Relaxed structures: Fm-3m Au(111) on R-3m RbLaSe2(10-14)

17 cells of Au(111) on 3 of RbLaSe2(10-14), with [3-41] along [3-2-1-1]; the film is strained by +2.1% and −1.3% in the plane and −0.6% along its normal. The learned potential PET-MAD placed the film on the substrate, for up to three pairs of terminations. DFT then relaxed up to 6 Å on each side of the interface, with the rest of the substrate held and the rest of the film rigid, and the same atoms of each slab alone.

The interface (Au85La18Rb18Se36), relaxed in r2SCAN+rVV10:
157
Lattice="4.4428 9.4079 0 -8.8856 9.4079 0 0 0 43.2" pbc="T T F"
Se 0 1.649 7.25
Se -4.442 11.057 7.25
Se 0 11.057 7.25
Rb -6.661 8.343 7.329
Rb -2.219 8.343 7.329
Rb 2.224 8.343 7.329
La -2.223 3.541 7.63
Se -4.447 5.635 7.637
Se -0.004 5.635 7.637
La -6.666 12.949 7.63
La -2.223 12.949 7.63
Se -4.447 15.043 7.637
Se -2.224 3.689 10.534
Se -6.666 13.097 10.534
Se -2.224 13.097 10.534
Rb -0.001 1.017 10.635
La -4.446 5.773 10.626
La -0.003 5.773 10.626
Rb -4.444 10.425 10.635
Rb -0.001 10.425 10.635
La -4.446 15.181 10.626
Se -6.671 7.802 10.823
Se -2.228 7.802 10.823
Se 2.215 7.802 10.823
Se -4.443 5.765 13.665
Se 0 5.765 13.665
Se -4.443 15.173 13.665
Rb -2.221 3.114 13.86
La -6.664 7.818 13.86
La -2.221 7.818 13.86
La 2.221 7.818 13.86
Rb -6.664 12.522 13.86
Rb -2.221 12.522 13.86
Se 0 0.463 14.055
Se -4.443 9.87 14.055
Se 0 9.87 14.055
Se -6.664 7.863 16.89
Se -2.221 7.863 16.89
Se 2.221 7.863 16.89
La 0 0.508 17.085
Rb -4.443 5.212 17.085
Rb 0 5.212 17.085
La -4.443 9.916 17.085
La 0 9.916 17.085
Rb -4.443 14.62 17.085
Se -2.221 2.561 17.28
Se -6.664 11.969 17.28
Se -2.221 11.969 17.28
Se 0.007 0.535 20.094
Se -4.443 9.954 20.093
Se 0.004 9.951 20.084
La -2.217 2.593 20.304
Rb -6.652 7.293 20.346
Rb -2.216 7.302 20.313
Rb 2.216 7.296 20.331
La -6.662 12.013 20.306
La -2.217 12.014 20.3
Se -0.004 4.651 20.533
Se 0.015 14.064 20.538
Se -4.441 14.072 20.556
Se -2.209 2.559 23.293
Se -6.673 12.002 23.284
Se -2.201 11.988 23.259
Rb -0.001 9.352 23.43
Rb -4.43 9.357 23.468
Rb -4.435 18.751 23.462
La 0.004 4.623 23.567
La -4.437 13.984 23.59
La 0.018 13.992 23.569
Se -2.199 6.697 23.704
Se 2.208 6.672 23.78
Se -2.204 16.035 23.828
Au 1.234 6.624 26.298
Au -1.705 7.159 26.283
Au 1.986 11.621 26.257
Au -1.946 14.931 26.304
Au -0.889 12.166 26.372
Au -6.594 13.219 26.377
Au 0.421 1.656 26.472
Au -0.591 4.359 26.549
Au -3.501 4.932 26.526
Au -7.454 8.335 26.498
Au 2.99 8.906 26.542
Au -2.706 9.974 26.503
Au -5.59 10.485 26.506
Au -3.776 12.678 26.462
Au -4.806 15.47 26.53
Au -4.555 7.763 26.559
Au 0.135 9.457 26.598
Au -0.061 7.637 28.725
Au -0.893 2.735 28.849
Au 1.005 4.958 28.806
Au -1.909 5.508 28.84
Au -4.797 6.064 28.829
Au 2.778 7.184 28.841
Au -2.878 8.236 28.82
Au -6.887 11.619 28.849
Au 0.713 12.679 28.817
Au -2.155 13.299 28.777
Au -5.045 13.801 28.84
Au -3.204 16.02 28.828
Au -5.824 8.836 28.868
Au -8.7 9.39 28.853
Au 1.732 9.964 28.863
Au -1.158 10.532 28.875
Au -3.994 11.047 28.866
Au 0.743 3.291 31.174
Au -2.132 3.845 31.174
Au 2.572 5.505 31.174
Au -0.302 6.058 31.174
Au -3.177 6.612 31.174
Au -6.052 7.165 31.174
Au 1.527 8.272 31.174
Au -1.348 8.825 31.174
Au -4.223 9.379 31.174
Au -7.097 9.932 31.174
Au 3.356 10.486 31.174
Au 0.482 11.039 31.174
Au -2.393 11.592 31.174
Au -5.268 12.146 31.174
Au -0.564 13.806 31.174
Au -3.438 14.359 31.174
Au -4.484 17.126 31.174
Au 0.491 1.631 33.529
Au -0.555 4.398 33.529
Au -3.429 4.951 33.529
Au 1.275 6.611 33.529
Au -1.6 7.165 33.529
Au -4.475 7.718 33.529
Au -7.349 8.271 33.529
Au 3.104 8.825 33.529
Au 0.229 9.378 33.529
Au -2.645 9.932 33.529
Au -5.52 10.485 33.529
Au 2.059 11.592 33.529
Au -0.816 12.145 33.529
Au -3.691 12.699 33.529
Au -6.566 13.252 33.529
Au -1.861 14.912 33.529
Au -4.736 15.466 33.529
Au -0.809 2.732 35.94
Au 1.02 4.945 35.94
Au -1.854 5.499 35.94
Au -4.729 6.052 35.94
Au 2.85 7.159 35.94
Au -0.025 7.713 35.94
Au -2.9 8.266 35.94
Au -5.774 8.819 35.94
Au -8.649 9.373 35.94
Au 1.804 9.926 35.94
Au -1.07 10.479 35.94
Au -3.945 11.033 35.94
Au -6.82 11.586 35.94
Au 0.759 12.693 35.94
Au -2.116 13.247 35.94
Au -4.99 13.8 35.94
Au -3.161 16.014 35.94

The strained slab of Fm-3m Au(111) alone (Au85), relaxed in r2SCAN+rVV10:
85
Lattice="4.4428 9.4079 0 -8.8856 9.4079 0 0 0 23.04" pbc="T T F"
Au 0.422 1.656 6.82
Au -0.624 4.423 6.82
Au -3.498 4.976 6.82
Au 1.206 6.636 6.82
Au -1.669 7.19 6.82
Au -4.544 7.743 6.82
Au -7.418 8.296 6.82
Au 3.036 8.849 6.82
Au 0.162 9.403 6.82
Au -2.714 9.956 6.82
Au -5.589 10.511 6.821
Au 1.99 11.617 6.821
Au -0.884 12.169 6.821
Au -3.759 12.723 6.821
Au -6.634 13.277 6.82
Au -1.929 14.937 6.82
Au -4.804 15.49 6.82
Au -0.863 2.749 9.192
Au 0.967 4.963 9.192
Au -1.908 5.516 9.192
Au -4.782 6.07 9.192
Au 2.796 7.176 9.192
Au -0.078 7.73 9.192
Au -2.953 8.283 9.192
Au -5.828 8.837 9.192
Au -8.703 9.39 9.192
Au 1.751 9.943 9.192
Au -1.124 10.497 9.192
Au -3.998 11.05 9.192
Au -6.873 11.604 9.192
Au 0.705 12.71 9.192
Au -2.169 13.265 9.192
Au -5.044 13.817 9.192
Au -3.215 16.031 9.192
Au 0.739 3.293 11.525
Au -2.135 3.847 11.525
Au 2.569 5.507 11.525
Au -0.306 6.061 11.525
Au -3.181 6.614 11.525
Au -6.056 7.167 11.525
Au 1.523 8.274 11.525
Au -1.351 8.828 11.525
Au -4.226 9.381 11.525
Au -7.101 9.934 11.525
Au 3.353 10.488 11.525
Au 0.478 11.041 11.525
Au -2.397 11.595 11.525
Au -5.272 12.148 11.525
Au -0.567 13.808 11.525
Au -3.442 14.362 11.525
Au -4.488 17.129 11.525
Au 0.487 1.633 13.881
Au -0.558 4.4 13.881
Au -3.433 4.953 13.881
Au 1.271 6.614 13.881
Au -1.604 7.167 13.881
Au -4.478 7.72 13.881
Au -7.353 8.274 13.881
Au 3.1 8.827 13.881
Au 0.226 9.381 13.881
Au -2.649 9.934 13.881
Au -5.524 10.487 13.881
Au 2.055 11.594 13.881
Au -0.82 12.148 13.881
Au -3.695 12.701 13.881
Au -6.569 13.255 13.881
Au -1.865 14.915 13.881
Au -4.74 15.468 13.881
Au -0.813 2.734 16.292
Au 1.017 4.948 16.292
Au -1.858 5.501 16.292
Au -4.733 6.055 16.292
Au 2.846 7.161 16.292
Au -0.029 7.715 16.292
Au -2.903 8.268 16.292
Au -5.778 8.822 16.292
Au -8.653 9.375 16.292
Au 1.801 9.928 16.292
Au -1.074 10.482 16.292
Au -3.949 11.035 16.292
Au -6.824 11.589 16.292
Au 0.755 12.696 16.292
Au -2.119 13.249 16.292
Au -4.994 13.802 16.292
Au -3.165 16.016 16.292
